Relaxed structures: Fm-3m Ag(111) on C2/c ZnSiO3(100)

13 cells of Ag(111) on 2 of ZnSiO3(100), with [13-4] along [01-1]; the film is strained by +1.5% and +1.0% in the plane and −0.8% along its normal. The learned potential PET-MAD placed the film on the substrate, for up to three pairs of terminations. DFT then relaxed up to 6 Å on each side of the interface, with the rest of the substrate held and the rest of the film rigid, and the same atoms of each slab alone.

The interface (Ag65O96Si32Zn32), relaxed in r2SCAN+rVV10:
225
Lattice="5.2836 9.1084 0 -5.2836 9.1084 0 0 0 43.2" pbc="T T F"
Zn -0.111 0.915 7.463
Zn -0.111 10.023 7.463
O 0.855 2.437 7.794
O -1.827 6.562 7.755
Zn 0.038 6.565 7.795
O 3.457 6.562 7.755
O 0.855 11.545 7.794
Zn 0.038 15.673 7.795
O -1.907 9.926 7.939
O 3.377 9.926 7.939
O 1.326 5.003 8.04
O -4.587 8.326 7.994
O 0.697 8.326 7.994
O 1.326 14.111 8.04
O -1.237 4.088 8.081
O -1.237 13.196 8.081
Si 0.297 3.71 8.522
Si -2.329 5.248 8.494
Si 2.955 5.248 8.494
Si 0.297 12.818 8.522
Si -1.974 9.902 9.519
Si 3.31 9.902 9.519
Si -4.579 8.4 9.634
Si 0.705 8.4 9.634
O -2.328 5.303 10.135
O 2.956 5.303 10.135
O -3.085 8.814 10.099
O 2.199 8.814 10.099
O -0.45 9.472 10.087
O 4.833 9.472 10.087
O 0.362 3.775 10.159
O 0.28 6.927 10.191
O 0.362 12.884 10.159
O 0.28 16.036 10.191
O -2.355 11.279 10.284
O 2.929 11.279 10.284
Zn 1.35 2.385 11.292
Zn -1.284 3.555 11.295
Zn 1.368 5.464 11.333
Zn -1.308 6.663 11.264
Zn 1.35 11.494 11.292
Zn -1.284 12.663 11.295
Zn 1.368 14.573 11.333
Zn -1.308 15.772 11.264
O -0.184 2.204 12.41
O -0.291 5.326 12.427
O -2.826 6.904 12.41
O 2.458 6.904 12.41
O -0.184 11.312 12.41
O -2.933 12.891 12.427
O 2.351 12.891 12.427
O -0.291 14.434 12.427
O -4.602 8.853 12.598
O 0.682 8.853 12.598
O -1.96 9.364 12.598
O 3.324 9.364 12.598
Si -3.135 8.335 13.09
Si 2.149 8.335 13.09
Si -0.493 9.882 13.09
Si 4.79 9.882 13.09
Si -0.296 5.328 14.058
Si -2.938 12.889 14.058
Si 2.346 12.889 14.058
Si -0.296 14.436 14.058
O -1.471 4.299 14.551
O 1.171 4.809 14.551
O -1.471 13.407 14.551
O 1.171 13.918 14.551
O -0.605 6.758 14.738
O -3.141 8.337 14.722
O 2.143 8.337 14.722
O -0.499 9.88 14.722
O 4.785 9.88 14.722
O -3.247 11.459 14.738
O 2.037 11.459 14.738
O -0.605 15.867 14.738
Zn 0.477 2.155 15.841
Zn -2.165 6.954 15.841
Zn 3.119 6.954 15.841
Zn 0.477 8.162 15.841
Zn -2.165 10.055 15.841
Zn 3.119 10.055 15.841
Zn 0.477 11.263 15.841
Zn 0.477 17.27 15.841
O -1.083 2.35 16.944
O -3.725 6.758 16.944
O 1.559 6.758 16.944
O -1.083 11.459 16.944
O -1.19 8.337 16.961
O 4.094 8.337 16.961
O -3.831 9.88 16.961
O 1.452 9.88 16.961
O 2.425 4.299 17.131
O -0.217 4.809 17.131
O 2.425 13.407 17.131
O -0.217 13.918 17.131
Si -1.392 3.781 17.624
Si 1.25 5.328 17.624
Si -1.392 12.889 17.624
Si 1.25 14.436 17.624
Si -1.195 8.335 18.592
Si 4.089 8.335 18.592
Si -3.837 9.882 18.592
Si 1.447 9.882 18.592
O -5.012 8.853 19.085
O 0.272 8.853 19.085
O -2.37 9.364 19.085
O 2.913 9.364 19.085
O -1.494 6.89 19.241
O 1.143 2.209 19.27
O -1.382 3.804 19.26
O 1.259 5.311 19.262
O 3.773 6.898 19.262
O 1.147 11.321 19.255
O -1.385 12.91 19.26
O 1.255 14.401 19.254
Zn -3.039 6.704 20.333
Zn 2.218 12.726 20.348
Zn -0.384 2.449 20.399
Zn -0.406 5.537 20.373
Zn 2.256 6.686 20.418
Zn -0.384 11.513 20.367
Zn -3.049 12.713 20.388
Zn -0.426 14.601 20.362
O 0.659 16.033 21.338
O -1.957 11.287 21.394
O 3.285 11.292 21.392
O -2.068 5.382 21.524
O 0.674 6.879 21.459
O -3.826 9.41 21.549
O 0.589 12.872 21.547
O 0.617 3.769 21.59
O -1.18 8.772 21.617
O 4.068 8.786 21.551
O 1.425 9.359 21.626
O -2.025 14.435 21.588
Si -2.333 9.865 22.044
Si 2.914 9.858 22.034
Si 0.294 17.45 21.998
Si 0.299 8.272 22.192
Si 0.602 3.87 23.223
Si -2.058 5.383 23.151
Si 0.617 12.82 23.177
Si -1.992 14.469 23.226
O -0.546 4.987 23.648
O 2.21 13.221 23.603
O 0.301 17.411 23.612
O -2.358 9.91 23.671
O 2.997 9.929 23.653
O -0.509 13.899 23.728
O 2.089 4.34 23.755
O 0.251 8.254 23.794
O 3.02 6.762 23.925
O 0.408 11.438 23.922
O 0.14 2.551 24.026
O -2.539 6.649 23.967
Zn -0.537 9.874 24.44
Zn 3.492 11.62 24.401
Zn -3.256 8.35 24.466
Zn 3.855 8.381 24.472
Ag 0.06 6.665 26.197
Ag -3.998 10.792 26.206
Ag -2.788 6.009 26.344
Ag 2.082 4.471 26.362
Ag 1.741 12.211 26.416
Ag -0.321 14.324 26.355
Ag -0.765 3.845 26.463
Ag 2.879 7.217 26.522
Ag 0.976 9.393 26.528
Ag -1.114 11.551 26.467
Ag -1.892 8.792 26.604
Ag 3.738 10.093 26.591
Ag 0.444 17.147 26.564
Ag 0.884 3.335 28.688
Ag -1.16 5.494 28.679
Ag 1.625 6.107 28.706
Ag -1.569 13.194 28.694
Ag 1.272 13.886 28.675
Ag 0.115 0.585 28.794
Ag -3.172 7.544 28.773
Ag -0.296 8.236 28.774
Ag 2.522 8.918 28.807
Ag -2.394 10.416 28.762
Ag 0.487 11.076 28.762
Ag 3.314 11.79 28.773
Ag -0.751 15.936 28.772
Ag -0.331 2.184 31.059
Ag -2.363 4.286 31.059
Ag 0.482 4.986 31.059
Ag -1.55 7.088 31.059
Ag 1.295 7.789 31.059
Ag 4.14 8.49 31.059
Ag -3.582 9.19 31.059
Ag -0.737 9.891 31.059
Ag 2.108 10.591 31.059
Ag -2.769 11.993 31.059
Ag 0.076 12.693 31.059
Ag -1.957 14.795 31.059
Ag 0.889 15.496 31.059
Ag -0.739 3.823 33.387
Ag 2.106 4.524 33.387
Ag -2.771 5.925 33.387
Ag 0.074 6.626 33.387
Ag 2.919 7.327 33.387
Ag -1.958 8.728 33.387
Ag 0.887 9.429 33.387
Ag 3.732 10.129 33.387
Ag -3.99 10.83 33.387
Ag -1.145 11.531 33.387
Ag 1.7 12.231 33.387
Ag -0.332 14.333 33.387
Ag 0.481 17.136 33.387
Ag 0.074 0.552 35.721
Ag 0.887 3.354 35.721
Ag -1.145 5.456 35.721
Ag 1.7 6.157 35.721
Ag -3.177 7.558 35.721
Ag -0.332 8.259 35.721
Ag 2.513 8.96 35.721
Ag -2.365 10.361 35.721
Ag 0.481 11.062 35.721
Ag 3.326 11.762 35.721
Ag -1.552 13.164 35.721
Ag 1.293 13.864 35.721
Ag -0.739 15.966 35.721

The strained slab of Fm-3m Ag(111) alone (Ag65), relaxed in r2SCAN+rVV10:
65
Lattice="5.2836 9.1084 0 -5.2836 9.1084 0 0 0 22.4" pbc="T T F"
Ag -0.727 3.837 6.572
Ag 2.118 4.537 6.572
Ag -2.759 5.939 6.572
Ag 0.086 6.639 6.572
Ag 2.931 7.34 6.572
Ag -1.946 8.742 6.572
Ag 0.9 9.443 6.572
Ag 3.744 10.143 6.572
Ag -3.978 10.844 6.572
Ag -1.132 11.545 6.572
Ag 1.712 12.245 6.572
Ag -0.32 14.347 6.572
Ag 0.493 17.15 6.572
Ag 0.077 0.57 8.883
Ag 0.889 3.372 8.883
Ag -1.143 5.474 8.883
Ag 1.702 6.174 8.883
Ag -3.175 7.576 8.883
Ag -0.33 8.277 8.883
Ag 2.516 8.977 8.883
Ag -2.362 10.379 8.883
Ag 0.482 11.079 8.883
Ag 3.327 11.78 8.883
Ag -1.549 13.182 8.883
Ag 1.296 13.882 8.883
Ag -0.736 15.984 8.883
Ag -0.333 2.205 11.197
Ag -2.365 4.307 11.197
Ag 0.48 5.008 11.197
Ag -1.552 7.11 11.197
Ag 1.293 7.81 11.197
Ag 4.138 8.511 11.197
Ag -3.584 9.211 11.197
Ag -0.739 9.912 11.197
Ag 2.106 10.613 11.197
Ag -2.771 12.014 11.197
Ag 0.074 12.715 11.197
Ag -1.959 14.817 11.197
Ag 0.887 15.517 11.197
Ag -0.741 3.845 13.524
Ag 2.104 4.545 13.524
Ag -2.773 5.947 13.524
Ag 0.072 6.647 13.524
Ag 2.917 7.348 13.524
Ag -1.96 8.749 13.524
Ag 0.885 9.45 13.524
Ag 3.73 10.151 13.524
Ag -3.992 10.851 13.524
Ag -1.147 11.552 13.524
Ag 1.698 12.253 13.524
Ag -0.334 14.354 13.524
Ag 0.479 17.157 13.524
Ag 0.072 0.573 15.859
Ag 0.885 3.376 15.859
Ag -1.147 5.478 15.859
Ag 1.698 6.178 15.859
Ag -3.179 7.58 15.859
Ag -0.334 8.28 15.859
Ag 2.511 8.981 15.859
Ag -2.367 10.382 15.859
Ag 0.479 11.083 15.859
Ag 3.324 11.784 15.859
Ag -1.554 13.185 15.859
Ag 1.291 13.885 15.859
Ag -0.741 15.987 15.859
